Relaxed structures from a DFT study of these cases:
- an O vacancy with added 2 H near the interface of amorphous Al2O3 on amorphous In3GaZn2O8
- an O vacancy near the interface of amorphous Al2O3 on amorphous In3GaZn2O8

They can include metastable forms and reference structures, such as a clean host or a free molecule. Learned potentials proposed many of the starting structures, and made any amorphous part.

A periodic cell (Al52Ga10H2In30O157Zn20, charge +2), relaxed in r2SCAN:
271
Lattice="11 0 0 0 11 0 0 0 26.1985" pbc="T T T"
O 0.31 10.038 0.216
O 7.534 9.492 0.253
In 8.172 3.533 0.506
O 5.48 7.128 0.565
In 2.536 3.727 0.709
Zn 3.602 0.33 0.789
Zn 6.997 0.272 0.85
O 9.209 5.186 1.015
Ga 5.694 5.264 1.101
In 3.423 7.44 1.129
In 9.384 9.084 1.108
O 5.96 3.167 1.178
O 1.283 7.717 1.165
O 3.827 5.204 1.449
In 0.084 5.998 1.464
O 9.146 2.204 1.721
Zn 0.016 2.384 1.665
O 3.259 9.656 1.736
O 3.266 2.014 1.917
Zn 1.324 9.705 1.98
O 0.997 3.96 2.278
O 5.847 0.109 2.405
O 9.451 7.474 2.422
O 0.843 0.761 2.578
O 8.842 10.513 2.573
In 5.302 2.092 2.832
O 6.526 5.652 2.755
Zn 8.46 5.728 2.752
O 3.916 7.251 3.175
Ga 2.32 1.511 3.488
Zn 4.114 5.194 3.462
Ga 10.302 0.055 3.558
Zn 8.859 2.711 3.565
O 0.567 6.488 3.63
O 0.238 9.415 3.645
In 4.272 9.437 3.58
O 7.147 1.953 3.948
O 9.436 4.491 4.023
Ga 10.196 7.717 4.144
O 4.711 3.53 4.214
O 6.154 8.909 4.18
In 7.255 10.689 4.162
O 3.583 0.378 4.26
In 0.641 4.413 4.347
Zn 2.301 7.114 4.329
O 10.044 1.5 4.614
In 6.427 6.888 4.603
O 2.64 5.279 4.844
O 1.768 2.563 4.89
O 8.547 7.122 5.023
O 2.951 8.716 5.231
Zn 1.179 9.475 5.393
In 6.319 2.873 5.645
O 8.873 10.156 5.554
O 6.856 4.99 5.686
O 10.858 8.08 5.916
O 6.352 0.469 5.993
Zn 4.317 0.484 6.054
In 8.96 4.985 6.084
In 3.15 3.885 6.208
O 0.104 4.827 6.333
O 5.149 6.92 6.276
In 9.165 1.032 6.488
Zn 1.188 1.577 6.536
O 4.516 2.359 6.608
O 8.142 2.943 6.752
In 8.893 8.411 6.87
O 1.201 10.649 6.869
Zn 0.394 6.553 7.093
In 3.889 8.247 7.144
Zn 5.87 5.475 7.326
O 10.624 1.958 7.534
O 4.302 10.292 7.619
O 2.127 2.836 7.738
O 9.369 6.426 7.669
O 1.795 7.75 7.882
O 7.17 8.732 8
In 6.436 10.749 8.014
O 4.178 4.707 8.071
Ga 0.941 9.463 8.222
O 8.366 0.538 8.395
In 4.007 2.535 8.694
O 10.183 9.148 8.789
O 5.96 1.706 8.904
In 7.795 2.77 8.857
O 6.839 4.813 8.916
In 0.383 3.03 9.089
Zn 8.639 5.6 9.262
O 4.379 8.026 9.258
O 9.455 3.858 9.72
Zn 2.29 7.497 9.831
O 1.812 9.653 9.848
In 6.57 8.161 9.935
In 3.946 10.112 9.862
O 3.246 1.084 9.996
In 4.825 5.198 10.045
In 9.277 0.078 10.187
O 6.069 10.209 10.22
Ga 10.169 8.045 10.336
O 10.844 1.373 10.416
O 1.812 3.731 10.407
O 8.514 7.199 10.424
Zn 1.479 0.439 10.65
O 0.542 6.905 10.639
O 4.636 3.244 10.709
Zn 5.971 1.65 10.902
O 7.966 1.685 10.887
O 3.211 6.296 11.065
O 6.03 6.465 11.161
Ga 3.003 2.728 11.54
O 9.877 9.509 11.521
In 9.274 2.965 11.844
In 1.434 5.302 11.853
O 3.751 9.512 11.991
Zn 7.893 6.377 12.145
O 2.12 1.264 12.313
In 4.504 7.462 12.287
O 10.805 4.098 12.499
O 5.301 1.215 12.649
O 6.286 8.555 12.634
O 7.994 4.538 12.664
Zn 5.56 10.333 12.673
O 2.891 4.056 12.827
O 10.033 1.421 13.29
Ga 9.961 8.934 13.286
O 8.741 7.535 13.515
Ga 0.853 1.429 13.582
In 2.482 9.473 13.622
O 0.657 8.359 13.746
O 3.42 7.542 14.002
O 1.011 5.633 14.127
Ga 5.885 2.002 14.164
O 5.622 3.86 14.244
Al 0.012 4.223 14.222
Al 7.406 4.183 14.266
Zn 3.792 4.47 14.359
O 7.689 2.413 14.47
In 7.175 8.542 14.527
O 6.36 10.469 14.616
O 1.311 10.932 14.558
O 0.99 2.858 14.725
O 9.417 9.909 14.796
Al 0.799 7.096 14.985
In 9.167 1.074 15.179
O 9.607 4.421 15.319
O 7.33 5.643 15.37
O 3.094 9.4 15.732
Al 3.673 7.651 15.822
O 5.256 1.566 15.903
O 4.068 5.78 15.893
O 10.245 7.256 15.886
O 5.653 7.686 15.892
Al 8.993 5.991 16.006
Al 6.158 0.067 16.233
Al 1.83 10.533 16.23
O 3.042 3.54 16.27
O 1.964 6.933 16.28
Al 9.781 8.964 16.285
Al 5.791 5.846 16.361
Al 1.283 2.628 16.473
O 8.102 8.443 16.615
O 7.847 0.359 16.745
O 10.459 2.019 16.678
Al 2.409 5.212 16.68
O 2.135 1.141 16.846
Al 4.587 2.893 16.9
O 0.3 9.735 16.934
O 0.714 4.313 17.04
Al 9.808 3.624 17.177
O 5.775 4.193 17.199
Al 6.525 8.319 17.423
O 5.506 9.885 17.37
O 8.911 5.231 17.639
O 8.094 2.887 17.674
O 6.59 6.452 17.941
O 3.937 7.774 17.882
Al 7.295 4.416 18.148
Al 7.95 1.244 18.255
Al 4.095 9.444 18.32
O 2.597 10.294 18.252
O 4.25 2.082 18.418
O 2.548 5.317 18.458
Al 2.611 1.181 18.653
Al 0.855 9.647 18.652
O 1.467 2.561 18.803
Al 2.772 6.973 18.917
Al 1.067 4.375 18.997
O 6.495 0.678 19.136
O 10.248 3.485 19.071
O 1.399 8.033 19.158
O 6.791 8.595 19.212
O 9.308 0.888 19.327
O 10.142 9.038 19.269
O 10.947 5.808 19.365
Al 10.889 1.839 19.459
O 0.705 0.174 19.581
Al 7.026 6.874 19.61
Al 9.418 4.938 19.792
Al 5.086 1.576 19.905
Al 10.819 7.478 19.861
O 4.52 9.442 20.145
H 6.803 3.381 20.23
O 8.738 6.8 20.226
Al 9.477 10.36 20.233
Al 6.369 10.062 20.258
O 3.369 0.956 20.361
O 3.417 6.803 20.561
O 6.023 3.071 20.831
O 1.702 4.376 20.896
O 5.89 6.403 20.874
O 7.951 10.23 21.052
O 0.376 1.918 21.241
H 8.75 6.831 21.195
Al 4.756 7.838 21.331
O 5.582 0.525 21.354
Al 0.873 0.206 21.465
O 9.739 4.673 21.542
O 2.045 9.873 21.544
Al 3.74 10.565 21.451
Al 5.867 4.795 21.615
Al 2.821 5.54 21.628
O 0.095 7.441 21.593
O 10.355 10.388 21.746
O 6.132 8.816 21.943
Al 1.273 3.117 22.073
O 4.196 4.545 22.228
Al 1.65 8.206 22.424
Al 6.546 1.576 22.475
Al 0.054 5.765 22.493
O 3.556 8.293 22.611
O 8.151 2.32 22.746
Al 7.506 9.604 22.651
O 1.807 6.34 22.813
O 7.118 4.912 22.889
O 2.648 2.419 23.02
Al 8.793 4.189 22.984
O 0.522 4.075 23.318
O 3.946 10.954 23.256
O 0.94 0.413 23.426
O 6.889 0.058 23.545
O 8.913 8.92 23.477
Al 10.393 10.035 23.456
O 5.53 2.473 23.637
Al 4.016 3.381 23.576
O 9.668 5.939 23.645
Al 2.575 0.836 23.871
O 4.964 6.412 23.945
O 0.676 8.815 23.866
Al 4.074 7.857 24.231
Al 6.495 5.79 24.335
Al 8.654 1.682 24.355
Al 9.168 7.404 24.436
Al 5.317 10.755 24.383
O 9.792 0.353 24.604
O 9.32 3.429 24.629
O 5.296 9.063 24.84
O 7.486 7.141 24.895
Al 0.065 3.831 25.002
O 3.945 3.369 25.333
O 2.739 7.978 25.343
Al 0.501 0.577 25.414
O 2.317 0.564 25.548
O 7.429 1.821 25.638
Al 5.644 2.591 25.61
O 6.513 4.599 25.616
Al 0.956 8.379 25.638
O 5.142 0.78 25.808
O 10.207 7.746 25.794
O 0.423 2.307 25.876
Al 6.483 8.24 25.884
O 1.002 4.948 25.974

A periodic cell (Al52Ga10H2In30O157Zn20, charge +2), relaxed in r2SCAN:
271
Lattice="11 0 0 0 11 0 0 0 26.1985" pbc="T T T"
O 0.316 10.059 0.22
O 7.522 9.505 0.259
In 8.169 3.535 0.516
O 5.482 7.141 0.578
In 2.536 3.723 0.717
Zn 3.594 0.328 0.779
Zn 6.96 0.279 0.826
O 9.214 5.179 1.036
Ga 5.695 5.277 1.105
In 3.417 7.443 1.116
In 9.378 9.096 1.098
O 5.959 3.167 1.177
O 1.279 7.734 1.163
O 3.829 5.204 1.456
In 0.081 6.015 1.466
O 9.145 2.196 1.723
Zn 0.015 2.381 1.674
O 3.259 9.659 1.733
O 3.269 2.005 1.924
Zn 1.321 9.704 1.98
O 1.007 3.943 2.295
O 5.845 0.102 2.41
O 9.449 7.48 2.418
O 0.844 0.754 2.589
O 8.848 10.5 2.59
In 5.304 2.09 2.827
O 6.527 5.646 2.765
Zn 8.464 5.725 2.765
O 3.905 7.249 3.17
Ga 2.323 1.502 3.493
Zn 4.098 5.182 3.465
Ga 10.308 0.046 3.564
Zn 8.859 2.693 3.567
O 0.56 6.48 3.629
In 4.269 9.429 3.572
O 0.245 9.407 3.66
O 7.143 1.943 3.952
O 9.43 4.473 4.033
Ga 10.195 7.715 4.137
O 4.701 3.516 4.222
O 6.143 8.902 4.203
In 7.255 10.676 4.154
O 3.575 0.36 4.273
In 0.635 4.403 4.348
Zn 2.294 7.101 4.319
O 10.036 1.482 4.63
In 6.418 6.872 4.601
O 1.762 2.546 4.899
O 2.633 5.267 4.857
O 8.543 7.102 5.014
O 2.936 8.704 5.231
Zn 1.168 9.464 5.413
In 6.312 2.859 5.644
O 8.864 10.134 5.56
O 6.858 4.971 5.694
O 10.847 8.059 5.923
O 6.364 0.455 6.003
Zn 4.33 0.464 6.055
In 8.956 4.956 6.093
In 3.137 3.85 6.208
O 0.096 4.812 6.336
O 5.132 6.878 6.264
In 9.147 1.005 6.498
Zn 1.162 1.556 6.534
O 4.52 2.335 6.621
O 8.12 2.917 6.771
In 8.884 8.378 6.843
O 1.158 10.627 6.899
Zn 0.384 6.529 7.1
In 3.868 8.211 7.117
Zn 5.854 5.438 7.325
O 10.597 1.971 7.519
O 4.318 10.255 7.618
O 2.119 2.79 7.743
O 9.351 6.404 7.689
O 1.771 7.732 7.886
O 7.16 8.704 7.955
In 6.442 10.724 8.017
O 4.161 4.672 8.072
Ga 0.907 9.434 8.247
O 8.364 0.503 8.421
In 3.995 2.494 8.701
O 10.153 9.131 8.849
O 5.95 1.654 8.949
In 7.787 2.721 8.87
O 6.811 4.798 8.936
In 0.369 2.965 9.113
O 4.385 7.954 9.204
Zn 8.639 5.536 9.275
O 9.435 3.797 9.741
Zn 2.263 7.488 9.834
In 6.551 8.036 9.827
In 3.951 10.051 9.832
O 1.817 9.598 9.858
O 3.264 1.02 9.988
In 4.772 5.191 10.037
In 9.257 0.008 10.227
O 6.086 10.064 10.263
O 10.854 1.27 10.399
O 1.819 3.69 10.391
Ga 10.118 7.981 10.353
O 8.472 7.115 10.468
O 0.507 6.857 10.61
Zn 1.51 0.397 10.654
O 4.614 3.234 10.717
O 7.959 1.631 10.918
Zn 5.965 1.74 10.954
O 3.193 6.304 11.065
O 5.981 6.456 11.179
Ga 2.989 2.717 11.562
O 9.743 9.377 11.595
In 1.425 5.291 11.814
In 9.225 2.934 11.896
O 3.783 9.441 11.962
Zn 7.79 6.354 12.2
O 2.141 1.228 12.322
In 4.508 7.423 12.342
O 10.815 4.045 12.437
Zn 5.675 10.243 12.392
O 5.315 1.083 12.619
O 7.89 4.483 12.64
O 2.88 4.069 12.813
O 6.356 8.485 12.762
O 10.058 1.389 13.297
Ga 9.955 8.807 13.343
Ga 0.872 1.398 13.596
In 2.545 9.512 13.638
O 0.697 8.369 13.703
O 8.743 7.284 13.782
O 0.987 5.668 14.035
O 3.425 7.572 14.036
Al 0.074 4.201 14.147
Ga 5.899 1.718 14.221
O 5.521 3.61 14.229
Al 7.237 4.054 14.208
O 7.679 2.328 14.409
Zn 3.762 4.33 14.402
In 7.162 8.686 14.633
O 1.339 10.921 14.589
O 1.06 2.859 14.693
O 6.383 10.628 14.709
O 9.363 9.85 14.777
Al 0.859 7.11 14.949
O 9.634 4.436 15.143
In 9.172 1.067 15.178
O 7.234 5.53 15.286
Al 8.974 6.113 15.403
O 10.299 7.295 15.84
O 3.123 9.412 15.761
O 4.089 5.777 15.883
Al 3.689 7.655 15.862
O 5.273 1.558 16.029
O 5.677 7.694 15.955
O 3.053 3.55 16.281
O 1.982 6.928 16.262
Al 9.803 8.964 16.311
Al 1.851 10.533 16.281
Al 6.206 0.106 16.392
Al 5.799 5.855 16.382
Al 1.296 2.644 16.463
O 10.466 2.073 16.614
O 8.104 8.51 16.638
Al 2.434 5.227 16.691
O 7.916 0.419 16.805
O 2.121 1.156 16.87
Al 4.598 2.918 16.949
O 0.292 9.76 16.947
Al 9.849 3.713 17.039
O 0.713 4.344 16.974
O 5.771 4.228 17.261
O 9.012 5.422 17.3
O 5.529 9.869 17.434
Al 6.56 8.303 17.49
O 8.144 3.041 17.562
H 9.637 5.97 17.818
O 3.89 7.774 17.898
O 6.667 6.444 17.986
Al 7.333 4.541 18.143
Al 7.981 1.409 18.252
Al 4.075 9.444 18.324
O 2.576 10.293 18.253
O 4.186 2.143 18.462
O 2.518 5.345 18.461
Al 2.558 1.199 18.689
Al 0.814 9.662 18.688
O 1.442 2.621 18.789
Al 2.691 7.009 18.941
O 10.22 3.574 19.037
Al 1.029 4.423 18.985
O 6.496 0.809 19.087
O 1.302 8.041 19.189
O 10.905 5.843 19.276
O 6.82 8.626 19.253
O 10.096 9.131 19.28
O 9.299 1.003 19.353
Al 10.874 1.93 19.466
O 0.72 0.25 19.555
Al 7.173 6.931 19.696
Al 5.064 1.633 19.912
Al 10.608 7.49 19.913
Al 9.402 4.995 19.955
O 8.843 6.776 20.101
O 4.519 9.47 20.137
H 6.806 3.411 20.233
Al 9.442 10.453 20.234
Al 6.359 10.106 20.258
O 3.346 0.969 20.383
O 3.412 6.83 20.559
O 6.012 3.147 20.819
O 1.673 4.436 20.905
O 5.918 6.421 20.861
O 7.928 10.322 21.061
O 0.374 1.971 21.24
O 5.59 0.573 21.329
Al 4.773 7.854 21.303
Al 0.872 0.256 21.449
Al 3.717 10.561 21.449
O 2.018 9.895 21.528
O 9.811 4.626 21.625
Al 5.862 4.84 21.64
Al 2.814 5.578 21.638
O 0.111 7.441 21.608
O 10.344 10.452 21.734
O 6.13 8.852 21.93
Al 1.266 3.167 22.084
O 4.188 4.577 22.237
Al 1.639 8.227 22.401
Al 6.552 1.584 22.487
Al 0.067 5.801 22.538
O 3.567 8.337 22.586
Al 7.512 9.621 22.638
O 8.146 2.343 22.765
O 1.831 6.38 22.848
O 7.117 4.928 22.913
O 2.654 2.441 23.004
Al 8.797 4.229 23.034
O 3.945 10.974 23.242
O 0.939 0.448 23.415
O 0.586 4.113 23.372
Al 10.398 10.07 23.441
O 6.878 0.067 23.545
O 8.92 8.958 23.473
O 5.524 2.489 23.637
Al 4.011 3.403 23.576
O 9.682 5.935 23.702
Al 2.576 0.862 23.854
O 0.679 8.851 23.859
O 4.962 6.436 23.95
Al 4.059 7.877 24.209
Al 6.493 5.815 24.346
Al 8.662 1.701 24.361
Al 9.165 7.433 24.417
Al 5.308 10.762 24.374
O 9.802 0.377 24.611
O 9.337 3.435 24.652
O 5.279 9.075 24.844
O 7.484 7.171 24.892
Al 0.078 3.854 25.027
O 3.943 3.379 25.336
O 2.734 7.995 25.338
Al 0.509 0.596 25.412
O 2.326 0.574 25.532
O 7.425 1.835 25.634
Al 5.64 2.6 25.604
O 6.517 4.625 25.631
Al 0.952 8.403 25.628
O 5.143 0.784 25.808
O 10.202 7.774 25.785
O 0.449 2.324 25.895
Al 6.471 8.256 25.881
O 1.009 4.968 26.009

A periodic cell (Al52Ga10H2In30O157Zn20, charge +2), relaxed in r2SCAN:
271
Lattice="11 0 0 0 11 0 0 0 26.1985" pbc="T T T"
O 0.285 10.064 0.226
O 7.508 9.496 0.291
In 8.183 3.542 0.431
O 5.395 7.131 0.385
In 2.497 3.739 0.688
Zn 3.559 0.343 0.764
Zn 6.912 0.273 0.821
O 9.146 5.218 0.992
Ga 5.662 5.294 1.028
In 3.391 7.457 1.118
O 1.262 7.738 1.148
In 9.375 9.113 1.097
O 5.973 3.242 1.153
O 3.8 5.222 1.432
In 0.035 6.029 1.432
O 9.134 2.237 1.704
Zn 0.004 2.386 1.662
O 3.241 9.675 1.732
O 3.267 2.03 1.918
Zn 1.306 9.725 1.972
O 0.981 3.963 2.278
O 5.826 0.128 2.43
O 9.439 7.486 2.408
O 0.839 0.772 2.588
O 8.843 10.52 2.592
O 6.478 5.731 2.698
Zn 8.418 5.738 2.731
In 5.313 2.136 2.792
O 3.919 7.273 3.155
Zn 4.106 5.198 3.433
Ga 2.322 1.524 3.484
Zn 8.855 2.728 3.539
Ga 10.301 0.068 3.566
O 0.56 6.501 3.614
In 4.262 9.464 3.565
O 0.234 9.423 3.652
O 7.141 1.973 3.936
O 9.413 4.514 4.007
Ga 10.191 7.726 4.122
In 7.25 10.706 4.145
O 4.703 3.536 4.207
O 6.133 8.935 4.206
O 3.542 0.369 4.288
In 0.63 4.428 4.329
Zn 2.298 7.116 4.299
O 10.03 1.517 4.618
In 6.399 6.902 4.579
O 2.638 5.284 4.835
O 1.759 2.571 4.891
O 8.528 7.131 5.005
O 2.936 8.71 5.223
Zn 1.17 9.476 5.398
In 6.315 2.878 5.632
O 8.865 10.167 5.55
O 6.846 4.994 5.668
O 10.839 8.079 5.913
O 6.366 0.487 6.001
Zn 4.328 0.49 6.051
In 8.945 4.997 6.065
In 3.143 3.868 6.186
O 0.084 4.831 6.319
O 5.142 6.91 6.265
In 9.143 1.04 6.483
Zn 1.171 1.567 6.519
O 4.527 2.361 6.619
O 8.127 2.953 6.764
In 8.874 8.405 6.819
O 1.185 10.637 6.887
Zn 0.38 6.551 7.086
In 3.866 8.236 7.112
Zn 5.855 5.458 7.312
O 10.616 1.933 7.542
O 4.318 10.281 7.62
O 2.124 2.814 7.727
O 9.348 6.435 7.672
O 1.766 7.754 7.885
O 7.17 8.733 7.959
In 6.438 10.751 8.016
O 4.166 4.694 8.069
Ga 0.91 9.459 8.241
O 8.359 0.533 8.406
In 3.997 2.523 8.701
In 7.788 2.743 8.861
O 6.817 4.825 8.928
O 10.156 9.173 8.867
O 5.95 1.68 8.961
In 0.389 2.994 9.09
O 4.385 7.976 9.2
Zn 8.649 5.561 9.253
O 9.453 3.822 9.711
Zn 2.276 7.51 9.83
In 6.559 8.049 9.823
In 3.944 10.081 9.832
O 1.812 9.636 9.856
O 3.253 1.056 9.996
In 4.783 5.217 10.034
In 9.272 0.015 10.194
O 6.084 10.075 10.254
O 10.835 1.325 10.438
O 1.832 3.717 10.382
Ga 10.129 8.004 10.362
O 8.488 7.124 10.469
O 0.523 6.883 10.61
Zn 1.496 0.43 10.666
O 4.62 3.261 10.723
O 7.978 1.645 10.911
Zn 5.987 1.804 10.975
O 3.213 6.329 11.063
O 6.004 6.472 11.191
Ga 2.988 2.738 11.561
O 9.748 9.396 11.604
In 9.315 2.916 11.831
In 1.45 5.321 11.817
O 3.786 9.463 11.962
Zn 7.82 6.318 12.187
O 2.139 1.25 12.334
In 4.527 7.446 12.349
Zn 5.693 10.264 12.345
O 10.857 4.044 12.435
O 5.4 1.095 12.642
O 7.929 4.431 12.629
O 2.887 4.08 12.821
O 6.363 8.527 12.777
O 10.069 1.429 13.348
Ga 9.959 8.808 13.349
Ga 0.897 1.413 13.638
O 0.702 8.385 13.716
In 2.556 9.519 13.652
O 8.745 7.278 13.772
O 0.997 5.694 14.003
O 3.439 7.572 14.035
Al 0.119 4.209 14.144
O 5.513 3.564 14.164
Al 7.206 4.048 14.169
Ga 5.925 1.681 14.289
Zn 3.762 4.29 14.429
In 7.161 8.717 14.648
O 1.356 10.933 14.62
O 7.672 2.398 14.71
O 1.103 2.88 14.729
O 9.37 9.844 14.795
O 6.434 10.69 14.756
Al 0.874 7.114 14.952
In 9.23 1.047 15.225
O 9.714 4.47 15.178
O 7.235 5.503 15.249
Al 8.973 6.116 15.37
O 3.149 9.413 15.749
O 10.305 7.28 15.838
O 4.109 5.763 15.88
Al 3.709 7.654 15.865
O 5.699 7.671 15.937
O 5.289 1.565 16.108
O 3.074 3.553 16.334
O 2.006 6.929 16.25
Al 9.817 8.942 16.328
Al 1.881 10.522 16.319
Al 5.817 5.833 16.371
Al 6.228 0.108 16.457
Al 1.342 2.658 16.509
O 10.478 2.132 16.639
H 7.617 2.811 16.621
O 8.113 8.485 16.643
Al 2.484 5.259 16.738
O 7.948 0.417 16.86
O 2.121 1.153 16.912
Al 9.989 3.825 17.037
O 0.778 4.387 17.012
O 0.31 9.726 16.957
Al 4.57 2.883 17.053
O 5.778 4.195 17.269
O 8.958 5.402 17.285
O 5.548 9.824 17.402
O 8.03 2.978 17.503
Al 6.558 8.272 17.5
H 9.424 6.06 17.825
O 3.93 7.757 17.907
O 6.648 6.419 17.985
O 2.582 10.249 18.217
Al 7.258 4.58 18.265
Al 4.106 9.439 18.334
Al 7.939 1.305 18.366
O 2.603 5.368 18.51
O 4.144 2.106 18.553
Al 0.864 9.617 18.704
Al 2.514 1.156 18.767
O 1.427 2.644 18.793
O 10.118 3.537 18.963
Al 1.137 4.437 19.049
O 6.441 0.767 19.09
Al 2.831 7.012 19.073
O 1.375 7.992 19.239
O 10.966 5.771 19.348
O 6.827 8.58 19.253
O 10.159 9.096 19.29
O 9.307 0.955 19.375
Al 10.853 1.93 19.433
O 0.765 0.271 19.495
Al 7.179 6.906 19.722
Al 9.406 4.967 19.939
Al 10.662 7.443 19.918
Al 5.027 1.574 20.016
O 8.882 6.762 20.015
O 4.511 9.545 20.063
Al 9.427 10.383 20.236
Al 6.287 9.985 20.314
O 3.268 0.919 20.48
O 3.528 6.765 20.7
O 1.737 4.382 20.922
O 6.01 6.265 20.894
O 5.882 2.89 21.007
O 7.911 10.253 21.032
O 0.347 1.968 21.208
Al 0.887 0.257 21.401
O 5.578 0.417 21.372
Al 5.931 4.594 21.521
O 1.945 9.838 21.484
Al 3.696 10.41 21.469
O 9.797 4.607 21.616
O 0.09 7.416 21.63
Al 2.844 5.511 21.713
O 10.344 10.464 21.708
Al 4.924 7.5 21.771
O 6.167 8.778 21.944
Al 1.254 3.128 22.086
Al 6.492 1.685 22.326
O 4.244 4.564 22.325
Al 1.623 8.214 22.393
Al 0.047 5.784 22.552
O 3.545 8.466 22.591
Al 7.524 9.635 22.642
O 8.128 2.335 22.718
O 7.106 4.851 22.879
O 1.834 6.371 22.858
O 2.625 2.412 23.015
Al 8.772 4.143 23.005
O 3.926 10.962 23.268
O 0.915 0.433 23.392
O 0.571 4.096 23.356
Al 10.412 10.075 23.413
O 8.935 8.955 23.462
O 6.977 0.121 23.557
Al 4.016 3.317 23.564
O 5.073 6.743 23.555
O 5.497 2.359 23.693
O 9.678 5.915 23.716
Al 2.546 0.828 23.847
O 0.675 8.845 23.86
Al 6.46 5.855 24.206
Al 4.058 8.068 24.225
Al 8.521 1.569 24.291
Al 5.349 10.904 24.34
Al 9.163 7.426 24.402
O 9.779 0.359 24.597
O 9.3 3.385 24.632
O 7.46 7.179 24.836
O 5.314 9.195 24.836
Al 0.031 3.84 25.002
O 3.912 3.38 25.326
O 2.736 8.025 25.34
Al 0.466 0.603 25.404
O 2.283 0.558 25.528
O 6.386 4.668 25.511
O 7.393 1.833 25.648
Al 5.62 2.625 25.603
Al 0.931 8.412 25.621
O 10.183 7.773 25.785
Al 6.473 8.284 25.832
O 5.131 0.81 25.855
O 0.442 2.331 25.89
O 0.953 4.97 25.987
